Relaxed structures: Ba2SrAs2

In Ba2SrAs2, every Ba atom was replaced by Be or Cd. Each began in the structure of Ba2SrAs2, and the atoms and the lattice relaxed within its symmetry.

Ba2SrAs2 (P-3m1), relaxed in SOGGA (VASP):
{"group": "P-3m1", "cell": {"a": 5.399, "c": 6.856}, "sites": [["As", "2d", "1/3", "2/3", 0.7977], ["Ba", "2d", "1/3", "2/3", 0.3011], ["Sr", "1a", 0, 0, 0]]}

Ba2SrAs2 (P-3m1), relaxed in HSE12 (VASP):
{"group": "P-3m1", "cell": {"a": 5.441, "c": 7.081}, "sites": [["As", "2d", "1/3", "2/3", 0.7932], ["Ba", "2d", "1/3", "2/3", 0.3043], ["Sr", "1a", 0, 0, 0]]}

Be2SrAs2 (P-3m1), relaxed in PBEsol (Quantum ESPRESSO) (doubtful: two programs disagree under PBEsol):
{"group": "P-3m1", "cell": {"a": 3.912, "c": 7.026}, "sites": [["As", "2d", "1/3", "2/3", 0.7092], ["Be", "2d", "1/3", "2/3", 0.3783], ["Sr", "1a", 0, 0, 0]]}

Be2SrAs2 (P-3m1), relaxed in SOGGA (VASP):
{"group": "P-3m1", "cell": {"a": 3.906, "c": 7.021}, "sites": [["As", "2d", "1/3", "2/3", 0.7093], ["Be", "2d", "1/3", "2/3", 0.3783], ["Sr", "1a", 0, 0, 0]]}

Be2SrAs2 (P-3m1), relaxed in HSE06 (VASP):
{"group": "P-3m1", "cell": {"a": 3.933, "c": 7.091}, "sites": [["As", "2d", "1/3", "2/3", 0.7075], ["Be", "2d", "1/3", "2/3", 0.3794], ["Sr", "1a", 0, 0, 0]]}

Be2SrAs2 (P-3m1), relaxed in HSE12 (VASP):
{"group": "P-3m1", "cell": {"a": 3.927, "c": 7.083}, "sites": [["As", "2d", "1/3", "2/3", 0.7075], ["Be", "2d", "1/3", "2/3", 0.3795], ["Sr", "1a", 0, 0, 0]]}

Cd2SrAs2 (P-3m1), relaxed in SOGGA (VASP):
{"group": "P-3m1", "cell": {"a": 4.427, "c": 7.3}, "sites": [["As", "2d", "1/3", "2/3", 0.7522], ["Cd", "2d", "1/3", "2/3", 0.3683], ["Sr", "1a", 0, 0, 0]]}

Cd2SrAs2 (P-3m1), relaxed in HSE12 (VASP):
{"group": "P-3m1", "cell": {"a": 4.476, "c": 7.455}, "sites": [["As", "2d", "1/3", "2/3", 0.748], ["Cd", "2d", "1/3", "2/3", 0.3673], ["Sr", "1a", 0, 0, 0]]}
